Relaxed structures from a DFT study of the Σ7 (321)[-111] symmetric tilt grain boundary in fcc Ag

They can include metastable forms and reference structures, such as a clean host or a free molecule. Learned potentials proposed many of the starting structures, and made any amorphous part.

One form of the boundary (Ag44), relaxed in r2SCAN:
{"group": "P2_1", "cell": {"a": 5.028, "b": 24.736, "c": 6.491, "beta": 104.96}, "sites": [["Ag", "2a", 0.0014, 0.5914, 0.1756], ["Ag", "2a", 0.0052, 0.7714, 0.8271], ["Ag", "2a", 0.007, 0.4366, 0.6677], ["Ag", "2a", 0.1155, 0.7369, 0.2835], ["Ag", "2a", 0.1269, 0.0497, 0.2587], ["Ag", "2a", 0.1376, 0.8903, 0.7649], ["Ag", "2a", 0.1486, 0.4807, 0.0961], ["Ag", "2a", 0.1498, 0.3271, 0.5888], ["Ag", "2a", 0.1514, 0.6448, 0.5817], ["Ag", "2a", 0.2707, 0.1614, 0.172], ["Ag", "2a", 0.2755, 0.8454, 0.1889], ["Ag", "2a", 0.2776, 0.0014, 0.688], ["Ag", "2a", 0.2868, 0.3705, 0.0252], ["Ag", "2a", 0.2915, 0.5251, 0.5263], ["Ag", "2a", 0.2947, 0.6701, 0.0202], ["Ag", "2a", 0.3271, 0.2183, 0.5457], ["Ag", "2a", 0.4189, 0.9573, 0.1196], ["Ag", "2a", 0.4191, 0.2631, 0.9601], ["Ag", "2a", 0.4214, 0.1103, 0.6136], ["Ag", "2a", 0.4239, 0.8036, 0.6228], ["Ag", "2a", 0.4366, 0.4144, 0.4533], ["Ag", "2a", 0.4426, 0.5665, 0.9494]]}

One form of the boundary (Ag46), relaxed in r2SCAN:
{"group": "P2_1", "cell": {"a": 5.028, "b": 25.851, "c": 6.491, "beta": 104.96}, "sites": [["Ag", "2a", 0.0019, 0.3953, 0.9176], ["Ag", "2a", 0.0055, 0.5423, 0.4191], ["Ag", "2a", 0.0108, 0.6954, 0.9335], ["Ag", "2a", 0.0437, 0.2501, 0.4393], ["Ag", "2a", 0.1344, 0.8542, 0.5187], ["Ag", "2a", 0.1351, 0.0008, 0.0131], ["Ag", "2a", 0.136, 0.2924, 0.8537], ["Ag", "2a", 0.1392, 0.1466, 0.5079], ["Ag", "2a", 0.152, 0.4376, 0.3456], ["Ag", "2a", 0.1566, 0.5884, 0.8467], ["Ag", "2a", 0.2746, 0.105, 0.9452], ["Ag", "2a", 0.2811, 0.9584, 0.441], ["Ag", "2a", 0.2841, 0.6282, 0.2813], ["Ag", "2a", 0.2885, 0.8009, 0.9337], ["Ag", "2a", 0.2927, 0.3318, 0.2702], ["Ag", "2a", 0.293, 0.4795, 0.7748], ["Ag", "2a", 0.3995, 0.7682, 0.3896], ["Ag", "2a", 0.4226, 0.9152, 0.8723], ["Ag", "2a", 0.4253, 0.2038, 0.8743], ["Ag", "2a", 0.4258, 0.0648, 0.3679], ["Ag", "2a", 0.4333, 0.68, 0.6865], ["Ag", "2a", 0.4344, 0.5224, 0.2013], ["Ag", "2a", 0.439, 0.3718, 0.7049]]}

One form of the boundary (Ag44), relaxed in r2SCAN:
{"group": "P2_1", "cell": {"a": 5.028, "b": 24.737, "c": 6.491, "beta": 104.96}, "sites": [["Ag", "2a", 0.0029, 0.6532, 0.6764], ["Ag", "2a", 0.0048, 0.8331, 0.3267], ["Ag", "2a", 0.0083, 0.4983, 0.1684], ["Ag", "2a", 0.1146, 0.7986, 0.783], ["Ag", "2a", 0.1253, 0.1114, 0.7578], ["Ag", "2a", 0.1366, 0.952, 0.2642], ["Ag", "2a", 0.1498, 0.5425, 0.5969], ["Ag", "2a", 0.1506, 0.3889, 0.0893], ["Ag", "2a", 0.1526, 0.7067, 0.0823], ["Ag", "2a", 0.2691, 0.2232, 0.6714], ["Ag", "2a", 0.2745, 0.9071, 0.6884], ["Ag", "2a", 0.2763, 0.0631, 0.1872], ["Ag", "2a", 0.2877, 0.4323, 0.5258], ["Ag", "2a", 0.2928, 0.5869, 0.0271], ["Ag", "2a", 0.2963, 0.7318, 0.5211], ["Ag", "2a", 0.3277, 0.28, 0.0458], ["Ag", "2a", 0.4176, 0.0191, 0.6189], ["Ag", "2a", 0.4196, 0.3249, 0.4605], ["Ag", "2a", 0.4199, 0.1719, 0.1127], ["Ag", "2a", 0.4232, 0.8654, 0.1223], ["Ag", "2a", 0.4377, 0.4761, 0.954], ["Ag", "2a", 0.4441, 0.6283, 0.4501]]}

One form of the boundary (Ag94), relaxed in r2SCAN:
94
Lattice="11.8503 4.434 0 -2.3701 4.434 0 0 0 26.5108" pbc="T T T"
Ag 8.326 7.245 0.425
Ag 3.589 2.916 0.511
Ag 8.334 4.38 0.929
Ag 1.233 4.502 1.072
Ag 5.977 5.971 1.492
Ag 1.237 1.634 1.582
Ag -1.147 3.171 2.143
Ag 5.957 3.151 2.09
Ag 10.717 4.764 2.564
Ag 3.606 4.785 2.711
Ag 8.344 6.28 3.163
Ag 3.599 1.966 3.308
Ag 8.331 3.424 3.638
Ag 1.245 3.549 3.758
Ag 1.254 0.637 4.314
Ag 5.976 4.988 4.273
Ag -1.185 2.271 4.914
Ag 3.586 6.66 4.915
Ag 8.338 8.305 5.188
Ag 3.692 3.829 5.584
Ag 8.327 5.223 5.912
Ag 1.266 5.408 6.104
Ag 1.262 2.544 6.319
Ag 5.996 6.883 6.296
Ag -0.893 4.22 7.518
Ag 6.096 4.193 7.577
Ag 10.798 5.678 7.628
Ag 3.635 5.782 7.632
Ag 8.499 7.308 7.658
Ag 1.177 2.517 8.947
Ag 5.947 6.857 8.973
Ag 1.192 5.385 9.112
Ag 8.248 5.193 9.345
Ag 3.613 3.806 9.658
Ag 8.248 8.308 10.104
Ag 5.88 2.202 10.337
Ag 10.575 6.702 10.34
Ag 1.17 0.629 10.955
Ag 5.89 4.963 10.988
Ag 1.157 3.539 11.496
Ag 8.24 3.404 11.627
Ag 3.517 1.951 11.934
Ag 8.258 6.263 12.096
Ag 3.52 4.764 12.545
Ag 10.631 4.757 12.713
Ag -1.232 3.162 13.121
Ag 5.868 3.128 13.169
Ag 1.154 1.623 13.68
Ag 5.891 5.952 13.767
Ag 1.146 4.488 14.185
Ag 8.247 4.366 14.327
Ag 3.503 2.897 14.748
Ag 8.243 7.234 14.838
Ag 3.524 5.717 15.345
Ag 10.627 5.697 15.398
Ag -1.237 4.104 15.819
Ag 5.874 4.083 15.966
Ag 1.136 2.588 16.418
Ag 5.881 6.902 16.563
Ag 1.149 5.444 16.894
Ag 8.235 5.319 17.013
Ag 3.504 3.879 17.529
Ag 8.226 8.231 17.57
Ag 5.894 2.208 18.171
Ag 10.665 6.597 18.17
Ag 1.142 0.563 18.444
Ag 5.789 5.039 18.839
Ag 1.153 3.645 19.167
Ag 8.214 3.46 19.36
Ag 3.484 1.984 19.552
Ag 8.218 6.324 19.574
Ag 10.374 4.648 20.774
Ag 3.384 4.675 20.832
Ag 0.981 1.56 20.913
Ag 5.845 3.086 20.887
Ag -1.318 3.19 20.883
Ag 3.533 2.011 22.228
Ag 8.303 6.351 22.203
Ag 8.288 3.483 22.367
Ag 1.232 3.675 22.601
Ag 5.867 5.062 22.913
Ag 1.232 0.56 23.359
Ag -1.095 2.166 23.596
Ag 3.601 6.666 23.592
Ag 3.591 3.905 24.243
Ag 8.31 8.239 24.21
Ag 8.323 5.329 24.751
Ag 1.24 5.464 24.882
Ag 5.964 6.917 25.189
Ag 1.222 2.605 25.352
Ag 5.96 4.103 25.8
Ag -1.151 4.111 25.969
Ag 3.612 5.739 26.424
Ag 10.713 5.706 26.377

One form of the boundary (Ag46), relaxed in r2SCAN:
{"group": "P2_1", "cell": {"a": 5.028, "b": 25.853, "c": 6.491, "beta": 104.96}, "sites": [["Ag", "2a", 0.0564, 0.5441, 0.7929], ["Ag", "2a", 0.0596, 0.3934, 0.2956], ["Ag", "2a", 0.0614, 0.2351, 0.8112], ["Ag", "2a", 0.0802, 0.851, 0.1353], ["Ag", "2a", 0.0809, 0.7123, 0.6292], ["Ag", "2a", 0.0822, 0.0007, 0.6302], ["Ag", "2a", 0.1043, 0.1478, 0.1124], ["Ag", "2a", 0.2013, 0.4363, 0.7223], ["Ag", "2a", 0.2037, 0.5841, 0.2277], ["Ag", "2a", 0.2101, 0.2877, 0.2152], ["Ag", "2a", 0.2137, 0.1151, 0.5679], ["Ag", "2a", 0.2243, 0.9575, 0.0617], ["Ag", "2a", 0.2321, 0.8108, 0.5578], ["Ag", "2a", 0.3365, 0.3274, 0.6498], ["Ag", "2a", 0.3428, 0.4782, 0.1516], ["Ag", "2a", 0.3615, 0.6231, 0.6448], ["Ag", "2a", 0.3669, 0.7695, 0.9957], ["Ag", "2a", 0.3695, 0.0617, 0.9832], ["Ag", "2a", 0.3708, 0.915, 0.4898], ["Ag", "2a", 0.4532, 0.6659, 0.0601], ["Ag", "2a", 0.4832, 0.2203, 0.564], ["Ag", "2a", 0.4883, 0.3736, 0.0777], ["Ag", "2a", 0.4935, 0.5204, 0.58]]}

One form of the boundary (Ag44), relaxed in r2SCAN:
{"group": "P2_1", "cell": {"a": 5.028, "b": 24.736, "c": 6.491, "beta": 104.96}, "sites": [["Ag", "2a", 0.0024, 0.6981, 0.1761], ["Ag", "2a", 0.0052, 0.878, 0.8268], ["Ag", "2a", 0.0077, 0.5432, 0.6682], ["Ag", "2a", 0.1152, 0.8435, 0.2832], ["Ag", "2a", 0.1259, 0.1563, 0.2581], ["Ag", "2a", 0.1371, 0.9969, 0.7645], ["Ag", "2a", 0.1493, 0.5874, 0.0966], ["Ag", "2a", 0.1502, 0.4338, 0.5891], ["Ag", "2a", 0.1522, 0.7515, 0.5821], ["Ag", "2a", 0.2696, 0.2681, 0.1716], ["Ag", "2a", 0.2751, 0.952, 0.1885], ["Ag", "2a", 0.2768, 0.108, 0.6875], ["Ag", "2a", 0.2873, 0.4772, 0.0256], ["Ag", "2a", 0.2923, 0.6317, 0.5268], ["Ag", "2a", 0.2958, 0.7767, 0.0207], ["Ag", "2a", 0.3273, 0.3249, 0.5458], ["Ag", "2a", 0.4181, 0.064, 0.1191], ["Ag", "2a", 0.4191, 0.3698, 0.9603], ["Ag", "2a", 0.4205, 0.2169, 0.613], ["Ag", "2a", 0.4236, 0.9103, 0.6225], ["Ag", "2a", 0.4372, 0.521, 0.4537], ["Ag", "2a", 0.4436, 0.6732, 0.9499]]}

The cleaved cell (Ag44), relaxed in r2SCAN:
44
Lattice="4.7401 4.434 0 -2.3701 4.434 0 0 0 37.7356" pbc="T T F"
Ag 0.464 5.645 7.115
Ag 2.784 4.035 7.559
Ag 2.792 6.896 8.041
Ag 0.407 0.863 8.543
Ag 0.387 3.671 9.094
Ag 0.391 6.568 9.724
Ag 2.783 4.99 10.24
Ag 2.787 7.841 10.777
Ag 0.409 1.825 11.326
Ag 0.417 4.659 11.869
Ag 2.783 3.084 12.434
Ag 2.784 5.933 12.963
Ag -1.968 4.36 13.493
Ag 0.418 2.778 14.086
Ag 0.404 5.588 14.593
Ag 2.748 4.04 15.19
Ag 2.786 6.922 15.649
Ag 0.404 0.884 16.232
Ag 0.374 3.65 17.017
Ag 0.376 6.469 17.247
Ag 2.799 5.167 17.864
Ag 2.555 7.887 18.338
Ag 1.927 3.234 19.523
Ag -0.318 4.886 19.754
Ag -0.481 1.916 20.163
Ag 1.973 8.027 21.003
Ag 1.978 5.218 21.482
Ag 1.955 2.266 22.084
Ag -0.381 3.861 22.512
Ag -0.402 1.052 23.111
Ag 1.98 7.067 23.697
Ag 1.973 4.206 24.214
Ag -0.393 5.769 24.768
Ag -0.382 2.935 25.301
Ag 4.35 4.52 25.863
Ag 1.975 6.104 26.411
Ag 1.984 3.256 26.946
Ag -0.394 4.839 27.493
Ag -0.414 1.986 28.013
Ag 1.949 7.957 28.638
Ag 1.969 5.145 29.187
Ag 1.983 2.312 29.687
Ag -0.395 3.885 30.175
Ag -0.345 1.063 30.621
